Relaxed structures: F-43m GaSb(110) on P6222 CrSi2(10-10)

1 cell of GaSb(110) on 1 of CrSi2(10-10), with [1-10] along [1-210]; the film is strained by +3.3% and +0.9% in the plane and −1.3% along its normal. The learned potential PET-MAD placed the film on the substrate, for up to three pairs of terminations. DFT then relaxed up to 6 Å on each side of the interface, with the rest of the substrate held and the rest of the film rigid, and the same atoms of each slab alone.

The strained slab of F-43m GaSb(110) alone (11 Ga and 11 Sb atoms), relaxed in r2SCAN+rVV10:
22
Lattice="4.3608 0 0 0 6.3101 0 0 0 35.84" pbc="T T F"
Sb 1.22 4.298 7.032
Ga 3.401 5.588 7.794
Ga 1.229 2.909 9.315
Sb 3.408 1.348 9.412
Sb 1.226 4.459 11.513
Ga 3.408 6.027 11.532
Sb 3.405 1.321 13.656
Ga 1.225 2.88 13.656
Sb 1.224 4.476 15.788
Ga 3.405 6.035 15.788
Sb 3.405 1.321 17.92
Ga 1.225 2.88 17.92
Sb 1.224 4.476 20.052
Ga 3.405 6.035 20.052
Sb 3.405 1.321 22.184
Ga 1.225 2.88 22.184
Sb 1.226 4.464 24.327
Ga 3.408 6.029 24.307
Sb 3.408 1.346 26.427
Ga 1.23 2.91 26.524
Ga 3.4 5.587 28.048
Sb 1.22 4.293 28.808
